Relaxed crystal structures

Zr2Ni (I4/mcm), relaxed in PBE:
{"group": "I4/mcm", "cell": {"a": 6.505, "c": 5.235}, "sites": [["Ni", "4a", 0, 0, 0.25], ["Zr", "8h", 0.1633, 0.6633, 0]]}

NbNiAl (Cmcm), relaxed in r2SCAN+rVV10:
{"group": "Cmcm", "cell": {"a": 4.912, "b": 8.478, "c": 8.034}, "sites": [["Nb", "8f", 0, 0.3341, 0.0665], ["Al", "4a", 0, 0, 0], ["Al", "4c", 0, 0.8137, 0.25], ["Ni", "8g", 0.2527, 0.0755, 0.25]]}

Zr2Cr3Ni (Cmcm), relaxed in r2SCAN+rVV10:
{"group": "Cmcm", "cell": {"a": 5.308, "b": 8.423, "c": 8.447}, "sites": [["Zr", "8f", 0, 0.3344, 0.0617], ["Cr", "4c", 0, 0.8255, 0.25], ["Cr", "8g", 0.2447, 0.0831, 0.25], ["Ni", "4a", 0, 0, 0]]}

Zr2Cr3Ni (P63/mmc), no spin, relaxed in r2SCAN+rVV10:
{"group": "P6_3/mmc", "cell": {"a": 4.854, "c": 8.523}, "sites": [["Zr", "4f", "1/3", "2/3", 0.0639], ["Cr", "6h", 0.8293, 0.6586, 0.25], ["Ni", "2a", 0, 0, 0]]}

Y12Ni3Zn4 (R3), relaxed in r2SCAN+rVV10:
{"group": "R3", "cell": {"a": 13.847, "c": 8.464}, "sites": [["Zn", "3a", 0, 0, 0], ["Y", "9b", 0.1568, 0.1292, 0.3141], ["Y", "9b", 0.8325, 0.8614, 0.6647], ["Y", "9b", 0.0366, 0.2693, 0.0746], ["Y", "9b", 0.9644, 0.756, 0.9281], ["Ni", "9b", 0.087, 0.2895, 0.4088], ["Zn", "9b", 0.9223, 0.7065, 0.5855]]}

Y2Th4Ni2Zn (Immm), relaxed in r2SCAN+rVV10:
{"group": "Immm", "cell": {"a": 9.057, "b": 9.499, "c": 10.569}, "sites": [["Th", "8n", 0.2947, 0.1852, 0], ["Th", "8m", 0.305, 0, 0.3282], ["Y", "8l", 0, 0.1897, 0.2325], ["Ni", "4j", 0.5, 0, 0.1261], ["Ni", "4g", 0, 0.3586, 0], ["Zn", "2c", 0.5, 0.5, 0], ["Zn", "2a", 0, 0, 0]]}

Y6Ni2Zn (Immm), no spin, relaxed in r2SCAN+rVV10:
{"group": "Immm", "cell": {"a": 9.317, "b": 9.6, "c": 9.819}, "sites": [["Y", "8n", 0.2794, 0.1788, 0], ["Y", "8m", 0.3072, 0, 0.3268], ["Y", "8l", 0, 0.1928, 0.2388], ["Ni", "4j", 0.5, 0, 0.1167], ["Ni", "4g", 0, 0.3477, 0], ["Zn", "2c", 0.5, 0.5, 0], ["Zn", "2a", 0, 0, 0]]}

Y6Ni3Zn (R-3), no spin, relaxed in r2SCAN+rVV10:
{"group": "R-3", "cell": {"a": 13.774, "c": 8.515}, "sites": [["Zn", "3a", 0, 0, 0], ["Zn", "3b", 0, 0, 0.5], ["Y", "18f", 0.1765, 0.1523, 0.3063], ["Y", "18f", 0.0427, 0.2664, 0.0877], ["Ni", "18f", 0.083, 0.2852, 0.4163]]}

La12Ni3Zn4 (R3), relaxed in r2SCAN+rVV10:
{"group": "R3", "cell": {"a": 14.475, "c": 8.809}, "sites": [["Zn", "3a", 0, 0, 0], ["La", "9b", 0.1562, 0.1304, 0.3118], ["La", "9b", 0.8287, 0.8606, 0.6602], ["La", "9b", 0.0437, 0.2811, 0.0839], ["La", "9b", 0.9639, 0.7661, 0.9385], ["Ni", "9b", 0.0948, 0.2961, 0.4173], ["Zn", "9b", 0.9282, 0.7079, 0.5939]]}

La12Ni3CdZn3 (R3), no spin, relaxed in r2SCAN+rVV10:
{"group": "R3", "cell": {"a": 14.654, "c": 8.814}, "sites": [["Cd", "3a", 0, 0, 0], ["La", "9b", 0.1633, 0.1307, 0.3235], ["La", "9b", 0.8252, 0.8632, 0.6642], ["La", "9b", 0.034, 0.2699, 0.1094], ["La", "9b", 0.9647, 0.7582, 0.9349], ["Ni", "9b", 0.0829, 0.2791, 0.4132], ["Zn", "9b", 0.9204, 0.7044, 0.6035]]}

Sc12Ni3Zn4 (R3), relaxed in PBE:
{"group": "R3", "cell": {"a": 12.948, "c": 7.863}, "sites": [["Zn", "3a", 0, 0, 0], ["Sc", "9b", 0.1538, 0.1222, 0.315], ["Sc", "9b", 0.8358, 0.8648, 0.674], ["Sc", "9b", 0.0333, 0.2635, 0.0699], ["Sc", "9b", 0.9645, 0.759, 0.9351], ["Ni", "9b", 0.0798, 0.2872, 0.4196], ["Zn", "9b", 0.9247, 0.7048, 0.5827]]}

Ca2MgNi3 (P63/mmc), relaxed in r2SCAN+rVV10:
{"group": "P6_3/mmc", "cell": {"a": 5.362, "c": 8.224}, "sites": [["Ca", "4f", "1/3", "2/3", 0.0694], ["Mg", "2a", 0, 0, 0], ["Ni", "6h", 0.82, 0.64, 0.25]]}

TaNiAl (Cmcm), relaxed in r2SCAN+rVV10:
{"group": "Cmcm", "cell": {"a": 4.867, "b": 8.471, "c": 7.999}, "sites": [["Ta", "8f", 0, 0.3335, 0.0648], ["Al", "4a", 0, 0, 0], ["Al", "4c", 0, 0.8159, 0.25], ["Ni", "8g", 0.254, 0.077, 0.25]]}

TaNiAl (Cmcm), no spin, relaxed in r2SCAN+rVV10:
{"group": "Cmcm", "cell": {"a": 4.853, "b": 8.488, "c": 7.999}, "sites": [["Ta", "8f", 0, 0.3332, 0.0637], ["Al", "4a", 0, 0, 0], ["Al", "4c", 0, 0.8173, 0.25], ["Ni", "8g", 0.2532, 0.0794, 0.25]]}

Zr4Co3Ni2Al3 (Amm2), relaxed in r2SCAN+rVV10:
{"group": "Amm2", "cell": {"a": 7.932, "b": 5.082, "c": 8.754}, "sites": [["Zr", "4c", 0.2079, 0, 0.333], ["Zr", "4c", 0.3248, 0, 0.6621], ["Al", "4c", 0.2556, 0, 0.0036], ["Al", "2a", 0, 0, 0.8197], ["Ni", "4d", 0, 0.2537, 0.0799], ["Co", "2b", 0.5, 0, 0.1702], ["Co", "4e", 0.5, 0.2528, 0.9162]]}

Y12Ni2Cu2Zn3 (Immm), relaxed in r2SCAN+rVV10:
{"group": "Immm", "cell": {"a": 9.967, "b": 9.613, "c": 9.793}, "sites": [["Zn", "2a", 0, 0, 0], ["Y", "8n", 0.1786, 0.29, 0], ["Y", "8l", 0, 0.1881, 0.2892], ["Y", "8m", 0.3058, 0, 0.1959], ["Zn", "4f", 0.3755, 0.5, 0], ["Cu", "4h", 0, 0.3743, 0.5], ["Ni", "4j", 0.5, 0, 0.3792]]}

LiCaNi3Ga (P63mc), relaxed in PBE:
{"group": "P6_3mc", "cell": {"a": 5.104, "c": 7.901}, "sites": [["Ca", "2b", "1/3", "2/3", 0.057], ["Li", "2b", "1/3", "2/3", 0.4266], ["Ga", "2a", 0, 0, -0.0259], ["Ni", "6c", 0.8285, 0.1715, 0.2297]]}

LiCaNi3In (P63mc), relaxed in PBE:
{"group": "P6_3mc", "cell": {"a": 5.241, "c": 8.263}, "sites": [["Ca", "2b", "1/3", "2/3", 0.082], ["Li", "2b", "1/3", "2/3", 0.4451], ["In", "2a", 0, 0, -0.0109], ["Ni", "6c", 0.8205, 0.1795, 0.2445]]}

Ca2CoNi2Al (Cmcm), relaxed in PBE:
{"group": "Cmcm", "cell": {"a": 5.339, "b": 9.201, "c": 8.114}, "sites": [["Ca", "8f", 0, 0.3335, 0.065], ["Al", "4a", 0, 0, 0], ["Co", "4c", 0, 0.8337, 0.25], ["Ni", "8g", 0.253, 0.0878, 0.25]]}

LiMgNi3Ga (P63mc), no spin, relaxed in r2SCAN+rVV10:
{"group": "P6_3mc", "cell": {"a": 4.883, "c": 7.518}, "sites": [["Mg", "2b", "1/3", "2/3", 0.066], ["Li", "2b", "1/3", "2/3", 0.4294], ["Ga", "2a", 0, 0, -0.0077], ["Ni", "6c", 0.827, 0.173, 0.243]]}

TaNiGa (Cmcm), relaxed in r2SCAN+rVV10:
{"group": "Cmcm", "cell": {"a": 4.891, "b": 8.457, "c": 7.93}, "sites": [["Ta", "8f", 0, 0.3353, 0.0649], ["Ga", "4a", 0, 0, 0], ["Ga", "4c", 0, 0.8163, 0.25], ["Ni", "8g", 0.254, 0.0782, 0.25]]}
